Relaxed structures: ScZn2SbO6

A uniaxial stress strained ScZn2SbO6 along [0001]. Positive strain is tensile. Indices refer to the conventional cell of the ordered crystal (R3). The atoms and the rest of the lattice relaxed, so that the only stress is the imposed one.

ScZn2SbO6 (R3), relaxed in LDA (CP2K):
{"group": "R3", "cell": {"a": 5.207, "c": 13.914}, "sites": [["O", "9b", 0.0339, 0.3462, 0.7847], ["O", "9b", 0.0381, 0.6758, 0.2874], ["Sb", "3a", 0, 0, 0.7132], ["Sc", "3a", 0, 0, 0.2175], ["Zn", "3a", 0, 0, 0.4955], ["Zn", "3a", 0, 0, 0.9996]]}

ScZn2SbO6 (R3), +1.2% uniaxial strain along [0001], relaxed in r2SCAN (our DFT code):
{"group": "R3", "cell": {"a": 5.214, "c": 14.208}, "sites": [["O", "9b", 0.0063, 0.3662, 0.5495], ["O", "9b", 0.0115, 0.7079, 0.3778], ["Sb", "3a", 0, 0, 0.2884], ["Sc", "3a", 0, 0, 0.7834], ["Zn", "3a", 0, 0, 0.5053], ["Zn", "3a", 0, 0, 0.9992]]}

ScZn2SbO6 (R3), +1.2% uniaxial strain along [0001], relaxed in PBEsol (our DFT code):
{"group": "R3", "cell": {"a": 5.212, "c": 14.192}, "sites": [["O", "9b", 0.0336, 0.3421, 0.7841], ["O", "9b", 0.04, 0.6779, 0.2884], ["Sb", "3a", 0, 0, 0.7118], ["Sc", "3a", 0, 0, 0.2167], ["Zn", "3a", 0, 0, 0.0012], ["Zn", "3a", 0, 0, 0.495]]}

ScZn2SbO6 (R3), +1.2% uniaxial strain along [0001], relaxed in LDA (CP2K):
{"group": "R3", "cell": {"a": 5.19, "c": 14.081}, "sites": [["O", "9b", 0.0096, 0.7047, 0.3792], ["O", "9b", 0.013, 0.3673, 0.549], ["Sb", "3a", 0, 0, 0.2872], ["Sc", "3a", 0, 0, 0.783], ["Zn", "3a", 0, 0, 0.5038], ["Zn", "3a", 0, 0, 0.9994]]}

ScZn2SbO6 (R3), +2.4% uniaxial strain along [0001], relaxed in r2SCAN (our DFT code):
{"group": "R3", "cell": {"a": 5.199, "c": 14.377}, "sites": [["O", "9b", 0.0063, 0.3663, 0.5498], ["O", "9b", 0.012, 0.7076, 0.3776], ["Sb", "3a", 0, 0, 0.2888], ["Sc", "3a", 0, 0, 0.7836], ["Zn", "3a", 0, 0, 0.5053], ["Zn", "3a", 0, 0, 0.9981]]}

ScZn2SbO6 (R3), +2.4% uniaxial strain along [0001], relaxed in PBEsol (our DFT code):
{"group": "R3", "cell": {"a": 5.196, "c": 14.36}, "sites": [["O", "9b", 0.0338, 0.3421, 0.7837], ["O", "9b", 0.0398, 0.6784, 0.2885], ["Sb", "3a", 0, 0, 0.7113], ["Sc", "3a", 0, 0, 0.2165], ["Zn", "3a", 0, 0, 0.0023], ["Zn", "3a", 0, 0, 0.4953]]}

ScZn2SbO6 (R3), +2.4% uniaxial strain along [0001], relaxed in LDA (CP2K):
{"group": "R3", "cell": {"a": 5.174, "c": 14.248}, "sites": [["O", "9b", 0.0101, 0.7046, 0.3791], ["O", "9b", 0.0131, 0.3675, 0.5493], ["Sb", "3a", 0, 0, 0.2877], ["Sc", "3a", 0, 0, 0.7834], ["Zn", "3a", 0, 0, 0.5033], ["Zn", "3a", 0, 0, 0.9984]]}

ScZn2SbO6 (R3), +3.6% uniaxial strain along [0001], relaxed in r2SCAN (our DFT code):
{"group": "R3", "cell": {"a": 5.184, "c": 14.545}, "sites": [["O", "9b", 0.0063, 0.3665, 0.5501], ["O", "9b", 0.0125, 0.7073, 0.3773], ["Sb", "3a", 0, 0, 0.2893], ["Sc", "3a", 0, 0, 0.7836], ["Zn", "3a", 0, 0, 0.5056], ["Zn", "3a", 0, 0, 0.997]]}

ScZn2SbO6 (R3), +3.6% uniaxial strain along [0001], relaxed in PBEsol (our DFT code):
{"group": "R3", "cell": {"a": 5.181, "c": 14.528}, "sites": [["O", "9b", 0.034, 0.3421, 0.7834], ["O", "9b", 0.0395, 0.679, 0.2887], ["Sb", "3a", 0, 0, 0.7108], ["Sc", "3a", 0, 0, 0.2163], ["Zn", "3a", 0, 0, 0.0033], ["Zn", "3a", 0, 0, 0.4951]]}

ScZn2SbO6 (R3), +3.6% uniaxial strain along [0001], relaxed in r2SCAN+D3(BJ)-ATM (our DFT code):
{"group": "R3", "cell": {"a": 5.174, "c": 14.506}, "sites": [["O", "9b", 0.0066, 0.3664, 0.5502], ["O", "9b", 0.0122, 0.7073, 0.3776], ["Sb", "3a", 0, 0, 0.2893], ["Sc", "3a", 0, 0, 0.7838], ["Zn", "3a", 0, 0, 0.5047], ["Zn", "3a", 0, 0, 0.9969]]}

ScZn2SbO6 (R3), +3.6% uniaxial strain along [0001], relaxed in LDA (CP2K):
{"group": "R3", "cell": {"a": 5.158, "c": 14.415}, "sites": [["O", "9b", 0.0342, 0.3465, 0.7837], ["O", "9b", 0.0377, 0.6773, 0.2877], ["Sb", "3a", 0, 0, 0.7119], ["Sc", "3a", 0, 0, 0.2163], ["Zn", "3a", 0, 0, 0.0024], ["Zn", "3a", 0, 0, 0.4972]]}

ScZn2SbO6 (R3), +3.6% uniaxial strain along [0001], other dimensions held, relaxed in r2SCAN (our DFT code):
{"group": "R3", "cell": {"a": 5.23, "c": 14.545}, "sites": [["O", "9b", 0.0333, 0.3385, 0.7836], ["O", "9b", 0.0408, 0.6798, 0.2901], ["Sb", "3a", 0, 0, 0.7107], ["Sc", "3a", 0, 0, 0.2168], ["Zn", "3a", 0, 0, 0.0021], ["Zn", "3a", 0, 0, 0.4915]]}

ScZn2SbO6 (R3), +3.6% uniaxial strain along [0001], other dimensions held, relaxed in PBEsol (our DFT code):
{"group": "R3", "cell": {"a": 5.228, "c": 14.528}, "sites": [["O", "9b", 0.0341, 0.3411, 0.7838], ["O", "9b", 0.0397, 0.6796, 0.2894], ["Sb", "3a", 0, 0, 0.7108], ["Sc", "3a", 0, 0, 0.2168], ["Zn", "3a", 0, 0, 0.0025], ["Zn", "3a", 0, 0, 0.4924]]}

ScZn2SbO6 (R3), +3.6% uniaxial strain along [0001], other dimensions held, relaxed in LDA (CP2K):
{"group": "R3", "cell": {"a": 5.207, "c": 14.415}, "sites": [["O", "9b", 0.0343, 0.3456, 0.7841], ["O", "9b", 0.0379, 0.6778, 0.2882], ["Sb", "3a", 0, 0, 0.7119], ["Sc", "3a", 0, 0, 0.2166], ["Zn", "3a", 0, 0, 0.0014], ["Zn", "3a", 0, 0, 0.495]]}
